Relaxed crystal structures

Y2V3O9 (P21), relaxed in r2SCAN+U:
{"group": "P2_1", "cell": {"a": 5.218, "b": 16.157, "c": 7.564, "beta": 90.01}, "sites": [["Y", "2a", 0.2268, 0, 0.0034], ["Y", "2a", 0.2452, 0.3288, 0.9977], ["Y", "2a", 0.258, 0.0311, 0.5042], ["Y", "2a", 0.2692, 0.7056, 0.5002], ["V", "2a", 0.2345, 0.1797, 0.2459], ["V", "2a", 0.2446, 0.8478, 0.2546], ["V", "2a", 0.2518, 0.5131, 0.7271], ["V", "2a", 0.2557, 0.1819, 0.7582], ["V", "2a", 0.2568, 0.8522, 0.7415], ["V", "2a", 0.2599, 0.518, 0.2268], ["O", "2a", 0.009, 0.7546, 0.7789], ["O", "2a", 0.0313, 0.7609, 0.2143], ["O", "2a", 0.0446, 0.4187, 0.1862], ["O", "2a", 0.0534, 0.0792, 0.2245], ["O", "2a", 0.0555, 0.4225, 0.8186], ["O", "2a", 0.0606, 0.0756, 0.7742], ["O", "2a", 0.1476, 0.1716, 0.506], ["O", "2a", 0.1812, 0.505, 0.5046], ["O", "2a", 0.187, 0.8495, 0.5012], ["O", "2a", 0.3054, 0.181, 0.9906], ["O", "2a", 0.3346, 0.5286, 0.0053], ["O", "2a", 0.3442, 0.8625, 0.003], ["O", "2a", 0.4274, 0.9541, 0.2759], ["O", "2a", 0.4358, 0.9531, 0.7222], ["O", "2a", 0.457, 0.6124, 0.3192], ["O", "2a", 0.4693, 0.2766, 0.7133], ["O", "2a", 0.4698, 0.6141, 0.6872], ["O", "2a", 0.4905, 0.2777, 0.2725]]}

Ba2MnV2O8(OH) (P21/m), relaxed in r2SCAN+U:
{"group": "P2_1/m", "cell": {"a": 7.884, "b": 6.213, "c": 9.057, "beta": 112.2}, "sites": [["Ba", "2e", 0.2661, 0.25, 0.7584], ["Ba", "2e", 0.6764, 0.25, 0.5895], ["Mn", "2a", 0, 0, 0], ["V", "2e", 0.0489, 0.25, 0.3311], ["V", "2e", 0.4487, 0.25, 0.1736], ["O", "2e", 0.2142, 0.25, 0.0504], ["O", "2e", 0.2686, 0.25, 0.4528], ["O", "2e", 0.5699, 0.25, 0.054], ["O", "2e", 0.8368, 0.25, 0.9389], ["O", "2e", 0.9273, 0.25, 0.4469], ["O", "4f", 0.0059, 0.0132, 0.2145], ["O", "4f", 0.4947, 0.5307, 0.7048], ["H", "2e", 0.7422, 0.25, 0.9877]]}

Zn2V4O9 (C2/c), relaxed in r2SCAN+U:
{"group": "C2/c", "cell": {"a": 8.612, "b": 5.148, "c": 14.054, "beta": 95.01}, "sites": [["Zn", "8f", 0.1846, 0.0153, 0.4634], ["V", "8f", 0.0014, 0.4897, 0.8499], ["V", "8f", 0.155, 0.0079, 0.1809], ["O", "4e", 0, 0.2021, 0.25], ["O", "8f", 0.005, 0.1607, 0.9066], ["O", "8f", 0.1363, 0.3366, 0.0939], ["O", "8f", 0.1515, 0.3439, 0.7522], ["O", "8f", 0.1952, 0.3824, 0.4141]]}

Mg3V4(PO4)6 (P-1), relaxed in r2SCAN+U:
{"group": "P-1", "cell": {"a": 6.347, "b": 7.905, "c": 9.33, "alpha": 105.43, "beta": 108.62, "gamma": 101.25}, "sites": [["Mg", "1a", 0, 0, 0], ["Mg", "2i", 0.2797, 0.8109, 0.2894], ["V", "2i", 0.0467, 0.7152, 0.5223], ["V", "2i", 0.3894, 0.4632, 0.1156], ["P", "2i", 0.0869, 0.5903, 0.8335], ["P", "2i", 0.2274, 0.1442, 0.7694], ["P", "2i", 0.3932, 0.2303, 0.3666], ["O", "2i", 0.0144, 0.1811, 0.66], ["O", "2i", 0.0623, 0.541, 0.654], ["O", "2i", 0.1036, 0.7849, 0.9139], ["O", "2i", 0.1238, 0.5427, 0.1636], ["O", "2i", 0.2131, 0.9441, 0.7078], ["O", "2i", 0.2286, 0.1998, 0.9427], ["O", "2i", 0.2438, 0.2797, 0.4609], ["O", "2i", 0.2683, 0.0377, 0.235], ["O", "2i", 0.3079, 0.5401, 0.9191], ["O", "2i", 0.3743, 0.7685, 0.5072], ["O", "2i", 0.4509, 0.3671, 0.2858], ["O", "2i", 0.4571, 0.2622, 0.771]]}

V3O7(OH) (P21/m), relaxed in r2SCAN+U:
{"group": "P2_1/m", "cell": {"a": 6.596, "b": 3.563, "c": 12.112, "beta": 104.99}, "sites": [["V", "2e", 0.1457, 0.25, 0.4196], ["V", "2e", 0.2528, 0.25, 0.6838], ["V", "2e", 0.3046, 0.25, 0.9635], ["O", "2e", 0.1009, 0.25, 0.8296], ["O", "2e", 0.1793, 0.25, 0.057], ["O", "2e", 0.2731, 0.25, 0.3267], ["O", "2e", 0.3382, 0.25, 0.558], ["O", "2e", 0.4603, 0.25, 0.7862], ["O", "2e", 0.6105, 0.25, 0.0425], ["O", "2e", 0.8429, 0.25, 0.3257], ["O", "2e", 0.9329, 0.25, 0.5709], ["H", "2e", 0.9528, 0.25, 0.8271]]}
